Relaxed structures from a DFT study of Sn at the (11-21)[1-100] symmetric tilt grain boundary in hcp Ru

They can include metastable forms and reference structures, such as a clean host or a free molecule. Learned potentials proposed many of the starting structures, and made any amorphous part.

A periodic cell (Ru159Sn), relaxed in r2SCAN with the first 28 atoms held:
160
Lattice="9.3673 0 0 -4.6836 8.9433 0 0 0 25.8807" pbc="T T T"
Ru 2.342 2.517 0
Ru 7.025 2.517 0
Ru 0 6.989 0
Ru 4.684 6.989 0
Ru 1.033 0.376 0.723
Ru 5.717 0.376 0.723
Ru -1.309 4.848 0.723
Ru 3.375 4.848 0.723
Ru 0.158 2.822 1.337
Ru 4.842 2.822 1.337
Ru -2.184 7.294 1.337
Ru 2.5 7.294 1.337
Ru 3.35 0.806 1.944
Ru 8.034 0.806 1.944
Ru 1.008 5.278 1.944
Ru 5.692 5.278 1.944
Ru 1.333 0.806 23.937
Ru 6.017 0.806 23.937
Ru -1.008 5.278 23.937
Ru 3.675 5.278 23.937
Ru -0.158 2.822 24.543
Ru 4.526 2.822 24.543
Ru -2.5 7.294 24.543
Ru 2.184 7.294 24.543
Ru 3.65 0.376 25.157
Ru 8.334 0.376 25.157
Ru 1.309 4.848 25.157
Ru 5.992 4.848 25.157
Ru 2.497 3.23 2.602
Ru 7.181 3.229 2.599
Ru 0.156 7.703 2.604
Ru 4.838 7.702 2.605
Ru 0.972 1.208 3.243
Ru 5.654 1.206 3.245
Ru -1.37 5.676 3.241
Ru 3.314 5.676 3.244
Ru 0.19 3.662 3.881
Ru 4.873 3.66 3.885
Ru -2.153 8.136 3.878
Ru 2.53 8.132 3.877
Ru 3.311 1.635 4.53
Ru 7.987 1.633 4.541
Ru 0.966 6.102 4.536
Ru 5.651 6.104 4.533
Ru 2.526 4.077 5.182
Ru 7.211 4.084 5.18
Ru 0.185 8.543 5.186
Ru 4.868 8.55 5.183
Ru 0.97 2.049 5.827
Ru 5.658 2.05 5.831
Ru -1.367 6.528 5.815
Ru 3.311 6.511 5.824
Ru 2.522 0.013 6.464
Ru 7.21 0.009 6.465
Ru 0.185 4.487 6.465
Ru 4.864 4.491 6.46
Ru 3.312 2.443 7.115
Ru 8.009 2.439 7.057
Ru 0.976 6.931 7.089
Ru 5.641 6.939 7.097
Ru 0.185 0.413 7.749
Ru 4.865 0.412 7.745
Ru -2.174 4.947 7.707
Ru 2.532 4.896 7.747
Ru 1.009 2.853 8.365
Ru 5.604 2.854 8.377
Ru -1.382 7.324 8.41
Ru 3.319 7.321 8.393
Ru 7.202 0.765 9.047
Ru 0.223 5.369 9.027
Ru 2.533 0.829 9.059
Ru 4.886 5.31 9.052
Sn -1.369 3.302 9.711
Ru 3.333 3.29 9.707
Ru -3.719 7.761 9.681
Ru 0.974 7.769 9.686
Ru 4.847 1.25 10.333
Ru 2.496 5.743 10.338
Ru 0.186 1.201 10.354
Ru -2.209 5.8 10.371
Ru 1.071 3.695 11.043
Ru 5.629 3.66 11.022
Ru -1.327 8.176 11.01
Ru 3.335 8.171 11.006
Ru 2.503 1.654 11.628
Ru 4.843 6.14 11.586
Ru 0.177 6.166 11.567
Ru 7.153 1.637 11.688
Ru 3.372 4.116 12.227
Ru -3.638 8.57 12.236
Ru 1.024 8.561 12.243
Ru -1.166 4.158 12.367
Ru 0.015 1.926 12.956
Ru 4.664 1.95 12.963
Ru -2.4 6.427 12.987
Ru 2.304 6.421 12.981
Ru 1.283 4.065 13.67
Ru 6.018 4.053 13.662
Ru -1.042 8.545 13.678
Ru 3.661 8.541 13.683
Ru 2.187 1.632 14.297
Ru 6.852 1.608 14.305
Ru -0.17 6.081 14.27
Ru 4.532 6.074 14.262
Ru -1.023 3.64 14.911
Ru 3.692 3.641 14.912
Ru -3.36 8.106 14.895
Ru 1.327 8.1 14.903
Ru -0.161 1.219 15.567
Ru 4.526 1.215 15.563
Ru -2.511 5.693 15.565
Ru 2.175 5.686 15.554
Ru 1.376 3.245 16.207
Ru 6.048 3.24 16.199
Ru -0.974 7.715 16.199
Ru 3.709 7.715 16.194
Ru 2.149 0.793 16.841
Ru 6.835 0.793 16.846
Ru -0.192 5.262 16.837
Ru 4.491 5.271 16.842
Ru -0.969 2.825 17.502
Ru 3.713 2.829 17.489
Ru -3.313 7.296 17.491
Ru 1.371 7.297 17.489
Ru -0.186 0.385 18.138
Ru 4.497 0.386 18.139
Ru -2.529 4.858 18.141
Ru 2.155 4.86 18.141
Ru 1.369 2.42 18.781
Ru 6.054 2.42 18.784
Ru -0.972 6.892 18.782
Ru 3.71 6.893 18.783
Ru -0.183 4.456 19.419
Ru 4.499 4.455 19.416
Ru -2.526 8.926 19.419
Ru 2.157 8.926 19.421
Ru -0.972 2.019 20.056
Ru 3.711 2.021 20.055
Ru -3.315 6.493 20.055
Ru 1.369 6.492 20.054
Ru 2.155 4.053 20.698
Ru 6.839 4.053 20.699
Ru -0.187 8.524 20.699
Ru 4.497 8.524 20.7
Ru 1.374 1.613 21.349
Ru 6.056 1.613 21.348
Ru -0.968 6.085 21.348
Ru 3.715 6.084 21.347
Ru -0.189 3.644 21.999
Ru 4.494 3.645 21.998
Ru -2.531 8.117 21.999
Ru 2.153 8.117 21.998
Ru 3.71 1.194 22.636
Ru 8.394 1.195 22.637
Ru 1.368 5.666 22.636
Ru 6.052 5.666 22.635
Ru 2.186 3.223 23.276
Ru 6.869 3.223 23.276
Ru -0.157 7.694 23.276
Ru 4.526 7.694 23.276

A slab (Ru159Sn, net moment 3.6 μB), relaxed in r2SCAN with the first 28 atoms held:
160
Lattice="9.3673 0 0 -4.6836 8.9433 0 0 0 37.85" pbc="T T F"
Ru 1.324 0.808 16.659
Ru 6.008 0.808 16.659
Ru -1.018 5.279 16.659
Ru 3.666 5.279 16.659
Ru -0.171 2.824 17.26
Ru 4.512 2.824 17.26
Ru -2.513 7.295 17.26
Ru 2.17 7.295 17.26
Ru 3.639 0.375 17.881
Ru 8.323 0.375 17.881
Ru 1.298 4.847 17.881
Ru 5.981 4.847 17.881
Ru 2.342 2.521 18.608
Ru 7.025 2.521 18.608
Ru 0 6.993 18.608
Ru 4.683 6.993 18.608
Ru 1.017 0.392 19.326
Ru 5.701 0.392 19.326
Ru -1.324 4.863 19.326
Ru 3.359 4.863 19.326
Ru 0.151 2.844 19.934
Ru 4.834 2.844 19.934
Ru -2.191 7.316 19.934
Ru 2.492 7.316 19.934
Ru 3.34 0.829 20.549
Ru 8.024 0.829 20.549
Ru 0.998 5.301 20.549
Ru 5.682 5.301 20.549
Sn 1.359 4.027 6.189
Ru 6.062 4.056 6.483
Ru -0.954 8.521 6.486
Ru 3.725 8.531 6.489
Ru 2.155 1.558 7.039
Ru 6.824 1.601 7.042
Ru -0.214 6.114 7.048
Ru 4.496 6.125 7.062
Ru 3.776 3.681 7.63
Ru -3.299 8.132 7.635
Ru 1.376 8.129 7.613
Ru -1.014 3.659 7.659
Ru -0.186 1.209 8.245
Ru 4.504 1.204 8.229
Ru -2.522 5.696 8.233
Ru 2.178 5.719 8.258
Ru 1.342 3.24 8.928
Ru 6.025 3.256 8.897
Ru -0.993 7.724 8.922
Ru 3.697 7.739 8.931
Ru 2.134 0.817 9.541
Ru 6.823 0.818 9.545
Ru -0.189 5.285 9.547
Ru 4.487 5.293 9.545
Ru -0.974 2.843 10.192
Ru 3.702 2.848 10.184
Ru -3.318 7.308 10.204
Ru 1.365 7.316 10.207
Ru -0.197 0.409 10.847
Ru 4.486 0.399 10.838
Ru -2.54 4.877 10.842
Ru 2.141 4.883 10.83
Ru 1.366 2.439 11.487
Ru 6.048 2.436 11.502
Ru -0.978 6.902 11.496
Ru 3.703 6.909 11.503
Ru 2.15 0 12.137
Ru 6.83 0 12.133
Ru -0.194 4.467 12.127
Ru 4.488 4.465 12.126
Ru -0.982 2.032 12.771
Ru 3.706 2.031 12.765
Ru -3.324 6.501 12.77
Ru 1.363 6.501 12.768
Ru 2.147 4.062 13.412
Ru 6.829 4.063 13.413
Ru -0.196 8.533 13.411
Ru 4.49 8.536 13.412
Ru 1.363 1.623 14.06
Ru 6.047 1.62 14.064
Ru -0.978 6.091 14.065
Ru 3.706 6.091 14.065
Ru -0.199 3.65 14.713
Ru 4.485 3.651 14.715
Ru -2.542 8.123 14.714
Ru 2.143 8.123 14.718
Ru 3.702 1.2 15.352
Ru 8.385 1.199 15.353
Ru 1.359 5.67 15.354
Ru 6.043 5.668 15.356
Ru 2.177 3.227 15.993
Ru 6.861 3.226 15.996
Ru -0.165 7.698 15.995
Ru 4.519 7.698 15.997
Ru 2.49 3.248 21.212
Ru 7.174 3.248 21.212
Ru 0.148 7.72 21.212
Ru 4.832 7.72 21.212
Ru 5.645 1.222 21.85
Ru -1.38 5.693 21.85
Ru 3.304 5.693 21.85
Ru 0.962 1.221 21.85
Ru 0.177 3.672 22.487
Ru 4.861 3.672 22.487
Ru -2.165 8.143 22.486
Ru 2.519 8.143 22.486
Ru 3.298 1.64 23.141
Ru 7.982 1.64 23.141
Ru 0.956 6.112 23.141
Ru 5.64 6.111 23.141
Ru 2.517 4.081 23.789
Ru 7.201 4.081 23.789
Ru 0.175 8.552 23.789
Ru 4.859 8.552 23.789
Ru 0.957 2.053 24.435
Ru 5.641 2.053 24.435
Ru -1.385 6.524 24.435
Ru 3.299 6.524 24.435
Ru 2.515 0.02 25.076
Ru 7.198 0.02 25.076
Ru 0.173 4.492 25.076
Ru 4.856 4.492 25.076
Ru 3.3 2.455 25.716
Ru 7.983 2.456 25.716
Ru 0.958 6.927 25.716
Ru 5.642 6.927 25.716
Ru 0.176 0.423 26.351
Ru 4.86 0.423 26.351
Ru -2.166 4.894 26.351
Ru 2.518 4.894 26.351
Ru 0.955 2.869 27.009
Ru 5.639 2.869 27.009
Ru -1.387 7.341 27.009
Ru 3.297 7.341 27.009
Ru 2.52 0.831 27.649
Ru 7.203 0.831 27.649
Ru 0.178 5.302 27.649
Ru 4.861 5.302 27.649
Ru -1.389 3.279 28.304
Ru 3.294 3.279 28.304
Ru -3.731 7.751 28.304
Ru 0.953 7.751 28.304
Ru 0.163 1.25 28.927
Ru 4.847 1.25 28.927
Ru -2.178 5.721 28.927
Ru 2.505 5.721 28.927
Ru 0.974 3.681 29.625
Ru 5.657 3.681 29.625
Ru -1.368 8.153 29.625
Ru 3.316 8.153 29.625
Ru 2.541 1.672 30.236
Ru 7.225 1.672 30.236
Ru 0.199 6.144 30.236
Ru 4.883 6.144 30.236
Ru -1.375 4.098 30.796
Ru 3.309 4.098 30.795
Ru -3.717 8.57 30.795
Ru 0.967 8.57 30.795
Ru 0.185 2.038 31.352
Ru 4.869 2.038 31.352
Ru -2.157 6.509 31.352
Ru 2.527 6.51 31.352

A slab (Ru160Sn, net moment 3.4 μB), relaxed in r2SCAN with the first 28 atoms held:
161
Lattice="9.3673 0 0 -4.6836 8.9433 0 0 0 37.85" pbc="T T F"
Ru 1.324 0.808 16.659
Ru 6.008 0.808 16.659
Ru -1.018 5.279 16.659
Ru 3.666 5.279 16.659
Ru -0.171 2.824 17.26
Ru 4.512 2.824 17.26
Ru -2.513 7.295 17.26
Ru 2.17 7.295 17.26
Ru 3.639 0.375 17.881
Ru 8.323 0.375 17.881
Ru 1.298 4.847 17.881
Ru 5.981 4.847 17.881
Ru 2.342 2.521 18.608
Ru 7.025 2.521 18.608
Ru 0 6.993 18.608
Ru 4.683 6.993 18.608
Ru 1.017 0.392 19.326
Ru 5.701 0.392 19.326
Ru -1.324 4.863 19.326
Ru 3.359 4.863 19.326
Ru 0.151 2.844 19.934
Ru 4.834 2.844 19.934
Ru -2.191 7.316 19.934
Ru 2.492 7.316 19.934
Ru 3.34 0.829 20.549
Ru 8.024 0.829 20.549
Ru 0.998 5.301 20.549
Ru 5.682 5.301 20.549
Sn -0.185 1.984 5.551
Ru 1.4 4.079 6.449
Ru 6.012 4.046 6.478
Ru -0.948 8.532 6.495
Ru 3.683 8.459 6.46
Ru 2.172 1.622 7.036
Ru 6.799 1.624 7.026
Ru -0.179 6.112 7.059
Ru 4.48 6.117 7.06
Ru -0.984 3.708 7.625
Ru 3.707 3.666 7.6
Ru -3.284 8.129 7.627
Ru 1.384 8.141 7.605
Ru 4.515 1.21 8.248
Ru -2.533 5.691 8.222
Ru -0.184 1.187 8.251
Ru 2.182 5.711 8.253
Ru 1.346 3.269 8.901
Ru 6.045 3.256 8.907
Ru -0.999 7.735 8.926
Ru 3.704 7.725 8.935
Ru 2.131 0.821 9.536
Ru 6.834 0.823 9.539
Ru 4.488 5.28 9.55
Ru -0.2 5.298 9.556
Ru -0.969 2.843 10.192
Ru 3.701 2.836 10.197
Ru -3.318 7.313 10.195
Ru 1.365 7.317 10.201
Ru 4.484 0.406 10.844
Ru -2.536 4.88 10.839
Ru 2.143 4.878 10.834
Ru -0.197 0.408 10.851
Ru 1.363 2.437 11.493
Ru 6.048 2.435 11.491
Ru -0.976 6.908 11.503
Ru 3.704 6.905 11.504
Ru -0.194 4.468 12.131
Ru 4.489 4.465 12.128
Ru -2.534 8.942 12.133
Ru 2.147 8.94 12.132
Ru -0.983 2.032 12.768
Ru 3.705 2.03 12.768
Ru -3.323 6.502 12.767
Ru 1.362 6.502 12.768
Ru 2.147 4.062 13.412
Ru 6.829 4.062 13.41
Ru -0.195 8.535 13.417
Ru 4.489 8.536 13.411
Ru 1.363 1.621 14.064
Ru 6.047 1.62 14.065
Ru -0.979 6.09 14.066
Ru 3.707 6.091 14.064
Ru 4.485 3.65 14.716
Ru -0.199 3.65 14.714
Ru -2.541 8.123 14.715
Ru 2.143 8.122 14.716
Ru 3.701 1.198 15.355
Ru 8.385 1.198 15.354
Ru 1.359 5.67 15.353
Ru 6.043 5.67 15.354
Ru 2.177 3.227 15.995
Ru 6.862 3.226 15.996
Ru -0.164 7.697 15.996
Ru 4.519 7.697 15.997
Ru 2.49 3.248 21.213
Ru 7.174 3.248 21.212
Ru 0.148 7.72 21.213
Ru 4.832 7.719 21.212
Ru 0.961 1.221 21.85
Ru 5.645 1.222 21.85
Ru 3.304 5.693 21.85
Ru -1.38 5.693 21.85
Ru 0.177 3.672 22.486
Ru 4.861 3.672 22.487
Ru -2.165 8.143 22.487
Ru 2.519 8.143 22.487
Ru 3.298 1.64 23.141
Ru 7.982 1.64 23.141
Ru 0.956 6.111 23.141
Ru 5.64 6.111 23.141
Ru 2.517 4.081 23.789
Ru 7.201 4.081 23.789
Ru 0.175 8.552 23.789
Ru 4.859 8.552 23.789
Ru 0.957 2.053 24.435
Ru 5.641 2.053 24.435
Ru -1.385 6.524 24.435
Ru 3.299 6.524 24.435
Ru 2.515 0.02 25.076
Ru 7.198 0.02 25.076
Ru 0.173 4.492 25.076
Ru 4.856 4.492 25.076
Ru 3.3 2.456 25.716
Ru 7.984 2.456 25.716
Ru 0.958 6.927 25.716
Ru 5.642 6.927 25.716
Ru 0.176 0.423 26.351
Ru 4.86 0.423 26.351
Ru -2.165 4.894 26.351
Ru 2.518 4.894 26.351
Ru 0.955 2.869 27.009
Ru 5.639 2.869 27.009
Ru -1.387 7.341 27.009
Ru 3.297 7.341 27.009
Ru 2.52 0.831 27.649
Ru 7.203 0.831 27.649
Ru 0.178 5.302 27.649
Ru 4.861 5.302 27.65
Ru -1.389 3.279 28.304
Ru 3.295 3.279 28.304
Ru -3.731 7.751 28.304
Ru 0.953 7.751 28.304
Ru 0.164 1.25 28.927
Ru 4.847 1.25 28.927
Ru -2.178 5.721 28.927
Ru 2.505 5.721 28.927
Ru 0.974 3.681 29.625
Ru 5.657 3.681 29.625
Ru -1.368 8.153 29.625
Ru 3.316 8.153 29.625
Ru 2.541 1.672 30.236
Ru 7.225 1.672 30.236
Ru 0.2 6.144 30.236
Ru 4.883 6.144 30.236
Ru -1.375 4.098 30.795
Ru 3.309 4.098 30.796
Ru -3.717 8.57 30.795
Ru 0.967 8.57 30.796
Ru 0.185 2.038 31.352
Ru 4.869 2.038 31.352
Ru -2.157 6.509 31.352
Ru 2.527 6.51 31.352

A slab (Ru160Sn, net moment 5.1 μB), relaxed in r2SCAN with the first 28 atoms held:
161
Lattice="9.3673 0 0 -4.6836 8.9433 0 0 0 37.85" pbc="T T F"
Ru 1.324 0.808 16.659
Ru 6.008 0.808 16.659
Ru -1.018 5.279 16.659
Ru 3.666 5.279 16.659
Ru -0.171 2.824 17.26
Ru 4.512 2.824 17.26
Ru -2.513 7.295 17.26
Ru 2.17 7.295 17.26
Ru 3.639 0.375 17.881
Ru 8.323 0.375 17.881
Ru 1.298 4.847 17.881
Ru 5.981 4.847 17.881
Ru 2.342 2.521 18.608
Ru 7.025 2.521 18.608
Ru 0 6.993 18.608
Ru 4.683 6.993 18.608
Ru 1.017 0.392 19.326
Ru 5.701 0.392 19.326
Ru -1.324 4.863 19.326
Ru 3.359 4.863 19.326
Ru 0.151 2.844 19.934
Ru 4.834 2.844 19.934
Ru -2.191 7.316 19.934
Ru 2.492 7.316 19.934
Ru 3.34 0.829 20.549
Ru 8.024 0.829 20.549
Ru 0.998 5.301 20.549
Ru 5.682 5.301 20.549
Ru 1.373 4.047 6.498
Ru 6.056 4.047 6.498
Ru -0.969 8.518 6.498
Ru 3.716 8.52 6.498
Ru 2.156 1.637 7.053
Ru 6.84 1.636 7.053
Ru -0.186 6.108 7.054
Ru 4.497 6.109 7.053
Ru -0.954 3.683 7.613
Ru 3.73 3.682 7.613
Ru -3.296 8.154 7.612
Ru 1.388 8.154 7.613
Ru -0.179 1.22 8.224
Ru 4.504 1.219 8.223
Ru -2.521 5.691 8.223
Ru 2.163 5.691 8.224
Ru 1.352 3.259 8.922
Ru 6.036 3.259 8.922
Ru -0.989 7.731 8.922
Ru 3.694 7.731 8.922
Ru 2.14 0.817 9.546
Ru 6.824 0.817 9.546
Ru -0.202 5.289 9.546
Ru 4.482 5.289 9.546
Ru -0.976 2.84 10.2
Ru 3.708 2.84 10.2
Ru -3.318 7.312 10.2
Ru 1.366 7.312 10.2
Ru -0.197 0.406 10.841
Ru 4.486 0.406 10.841
Ru -2.539 4.878 10.841
Ru 2.144 4.878 10.841
Ru 1.363 2.434 11.5
Ru 6.047 2.433 11.5
Ru -0.978 6.905 11.5
Ru 3.705 6.905 11.5
Ru -0.194 4.467 12.13
Ru 4.49 4.467 12.13
Ru -2.536 8.939 12.13
Ru 2.148 8.939 12.13
Ru -0.981 2.031 12.767
Ru 3.703 2.031 12.766
Ru -3.322 6.503 12.767
Ru 1.361 6.503 12.767
Ru 2.146 4.063 13.412
Ru 6.829 4.062 13.412
Ru -0.196 8.534 13.412
Ru 4.488 8.534 13.413
Ru 1.364 1.619 14.065
Ru 6.048 1.619 14.066
Ru -0.978 6.091 14.066
Ru 3.706 6.091 14.066
Ru -0.199 3.651 14.716
Ru 4.484 3.651 14.716
Ru -2.541 8.122 14.716
Ru 2.142 8.122 14.716
Ru 3.701 1.198 15.355
Ru 8.385 1.198 15.355
Ru 1.359 5.669 15.355
Ru 6.043 5.67 15.354
Ru 2.178 3.226 15.995
Ru 6.861 3.226 15.995
Ru -0.164 7.698 15.995
Ru 4.519 7.698 15.996
Ru 2.491 3.248 21.213
Ru 7.173 3.248 21.212
Ru 0.147 7.718 21.209
Ru 4.831 7.719 21.213
Ru 0.962 1.221 21.85
Ru -1.381 5.692 21.848
Ru 5.645 1.221 21.852
Ru 3.302 5.693 21.85
Ru 0.177 3.671 22.486
Ru 4.861 3.671 22.488
Ru -2.164 8.146 22.488
Ru 2.519 8.144 22.488
Ru 3.299 1.641 23.146
Ru 7.983 1.641 23.142
Ru 0.957 6.112 23.14
Ru 5.642 6.112 23.139
Ru 2.517 4.079 23.788
Ru 7.202 4.08 23.791
Ru 0.174 8.556 23.795
Ru 4.857 8.553 23.788
Ru 0.957 2.052 24.434
Ru 5.641 2.05 24.435
Ru -1.382 6.526 24.431
Ru 3.3 6.519 24.432
Ru 2.512 0.021 25.072
Ru 7.199 0.022 25.075
Ru 0.173 4.491 25.073
Ru 4.86 4.488 25.073
Ru 3.3 2.455 25.72
Ru 7.983 2.452 25.721
Ru 0.962 6.932 25.708
Ru 5.639 6.931 25.713
Ru -2.168 4.895 26.347
Ru 0.176 0.427 26.352
Ru 4.862 0.431 26.365
Ru 2.519 4.887 26.358
Ru 0.955 2.872 27.014
Ru 5.637 2.873 27.024
Ru -1.387 7.341 27.004
Ru 3.3 7.329 26.992
Ru 0.179 5.308 27.645
Ru 4.86 5.306 27.648
Ru 2.518 0.83 27.662
Ru 7.199 0.837 27.662
Ru -1.384 3.287 28.299
Ru 3.31 3.269 28.305
Ru -3.73 7.747 28.301
Ru 0.948 7.744 28.302
Ru 4.838 1.226 28.931
Ru -2.175 5.731 28.912
Ru 2.502 5.706 28.916
Ru 0.162 1.253 28.967
Ru 0.973 3.701 29.597
Ru 5.677 3.702 29.596
Ru -1.362 8.135 29.582
Ru 3.306 8.131 29.598
Ru 2.46 1.643 30.193
Ru 7.239 1.661 30.244
Ru 0.2 6.131 30.231
Ru 4.869 6.098 30.232
Ru -1.362 4.135 30.781
Ru 3.269 4.112 30.816
Ru -3.791 8.525 30.841
Ru 0.986 8.491 30.828
Ru -2.156 6.538 31.342
Ru 0.187 2.033 31.419
Ru 2.546 6.497 31.385
Sn 4.814 1.995 31.674
Ru 3.328 8.928 32.007

A slab (Ru160Sn, net moment 1.1 μB), relaxed in r2SCAN with the first 28 atoms held:
161
Lattice="9.3673 0 0 -4.6836 8.9433 0 0 0 37.85" pbc="T T F"
Ru 1.324 0.808 16.659
Ru 6.008 0.808 16.659
Ru -1.018 5.279 16.659
Ru 3.666 5.279 16.659
Ru -0.171 2.824 17.26
Ru 4.512 2.824 17.26
Ru -2.513 7.295 17.26
Ru 2.17 7.295 17.26
Ru 3.639 0.375 17.881
Ru 8.323 0.375 17.881
Ru 1.298 4.847 17.881
Ru 5.981 4.847 17.881
Ru 2.342 2.521 18.608
Ru 7.025 2.521 18.608
Ru 0 6.993 18.608
Ru 4.683 6.993 18.608
Ru 1.017 0.392 19.326
Ru 5.701 0.392 19.326
Ru -1.324 4.863 19.326
Ru 3.359 4.863 19.326
Ru 0.151 2.844 19.934
Ru 4.834 2.844 19.934
Ru -2.191 7.316 19.934
Ru 2.492 7.316 19.934
Ru 3.34 0.829 20.549
Ru 8.024 0.829 20.549
Ru 0.998 5.301 20.549
Ru 5.682 5.301 20.549
Sn -0.185 1.984 5.551
Ru 1.4 4.079 6.449
Ru 6.013 4.047 6.478
Ru -0.949 8.531 6.495
Ru 3.683 8.458 6.46
Ru 2.172 1.622 7.036
Ru 6.799 1.624 7.026
Ru -0.179 6.111 7.059
Ru 4.48 6.117 7.06
Ru -0.984 3.708 7.625
Ru 3.708 3.667 7.6
Ru -3.284 8.129 7.627
Ru 1.384 8.142 7.606
Ru 4.514 1.21 8.248
Ru -2.533 5.691 8.223
Ru -0.184 1.187 8.251
Ru 2.182 5.711 8.252
Ru 1.346 3.269 8.901
Ru 6.045 3.256 8.907
Ru -0.998 7.735 8.926
Ru 3.704 7.725 8.935
Ru 2.131 0.821 9.536
Ru 6.834 0.823 9.539
Ru 4.488 5.28 9.55
Ru -0.2 5.297 9.557
Ru -0.969 2.842 10.192
Ru 3.701 2.836 10.197
Ru -3.318 7.313 10.195
Ru 1.365 7.317 10.201
Ru 4.484 0.406 10.844
Ru -2.536 4.88 10.839
Ru 2.143 4.878 10.834
Ru -0.197 0.408 10.851
Ru 1.363 2.437 11.493
Ru 6.048 2.435 11.491
Ru -0.976 6.908 11.503
Ru 3.704 6.905 11.504
Ru -0.194 4.468 12.131
Ru 4.489 4.465 12.128
Ru -2.534 8.942 12.133
Ru 2.147 8.94 12.132
Ru -0.983 2.032 12.768
Ru 3.705 2.03 12.767
Ru -3.323 6.502 12.767
Ru 1.362 6.502 12.768
Ru 2.147 4.062 13.411
Ru 6.829 4.062 13.41
Ru -0.195 8.535 13.417
Ru 4.489 8.536 13.411
Ru 1.363 1.621 14.064
Ru 6.047 1.62 14.065
Ru -0.979 6.09 14.066
Ru 3.707 6.091 14.064
Ru 4.485 3.65 14.716
Ru -0.199 3.65 14.714
Ru -2.541 8.123 14.715
Ru 2.143 8.122 14.716
Ru 3.701 1.198 15.355
Ru 8.385 1.198 15.354
Ru 1.359 5.67 15.353
Ru 6.043 5.67 15.354
Ru 2.177 3.227 15.994
Ru 6.862 3.226 15.996
Ru -0.164 7.697 15.996
Ru 4.519 7.697 15.997
Ru 2.49 3.248 21.213
Ru 7.174 3.248 21.213
Ru 0.148 7.72 21.213
Ru 4.832 7.719 21.213
Ru 0.961 1.221 21.85
Ru 5.645 1.222 21.85
Ru 3.304 5.693 21.85
Ru -1.38 5.693 21.85
Ru 0.177 3.672 22.487
Ru 4.861 3.672 22.487
Ru -2.165 8.143 22.487
Ru 2.519 8.143 22.487
Ru 3.299 1.64 23.141
Ru 7.982 1.64 23.141
Ru 0.957 6.111 23.141
Ru 5.64 6.111 23.141
Ru 2.517 4.081 23.789
Ru 7.201 4.081 23.789
Ru 0.176 8.552 23.789
Ru 4.859 8.552 23.789
Ru 0.957 2.053 24.435
Ru 5.641 2.053 24.435
Ru -1.385 6.524 24.435
Ru 3.299 6.524 24.435
Ru 2.515 0.02 25.076
Ru 7.198 0.02 25.076
Ru 0.173 4.492 25.076
Ru 4.857 4.492 25.076
Ru 3.3 2.456 25.716
Ru 7.984 2.456 25.716
Ru 0.958 6.927 25.716
Ru 5.642 6.927 25.716
Ru 0.177 0.423 26.352
Ru 4.86 0.423 26.352
Ru -2.165 4.895 26.352
Ru 2.518 4.895 26.352
Ru 0.956 2.869 27.009
Ru 5.64 2.869 27.009
Ru -1.386 7.34 27.009
Ru 3.298 7.34 27.009
Ru 2.52 0.831 27.65
Ru 7.203 0.831 27.65
Ru 0.178 5.302 27.65
Ru 4.861 5.302 27.65
Ru -1.39 3.28 28.303
Ru 3.294 3.28 28.303
Ru -3.732 7.751 28.303
Ru 0.952 7.751 28.303
Ru 0.163 1.251 28.927
Ru 4.846 1.251 28.927
Ru -2.179 5.722 28.927
Ru 2.504 5.722 28.927
Ru 0.976 3.681 29.625
Ru 5.66 3.681 29.625
Ru -1.366 8.153 29.625
Ru 3.318 8.153 29.625
Ru 2.542 1.669 30.234
Ru 7.225 1.669 30.234
Ru 0.2 6.141 30.234
Ru 4.883 6.141 30.234
Ru -1.375 4.093 30.792
Ru 3.309 4.093 30.792
Ru -3.717 8.565 30.792
Ru 0.967 8.565 30.792
Ru 0.183 2.039 31.358
Ru 4.867 2.039 31.358
Ru -2.159 6.51 31.358
Ru 2.525 6.51 31.358
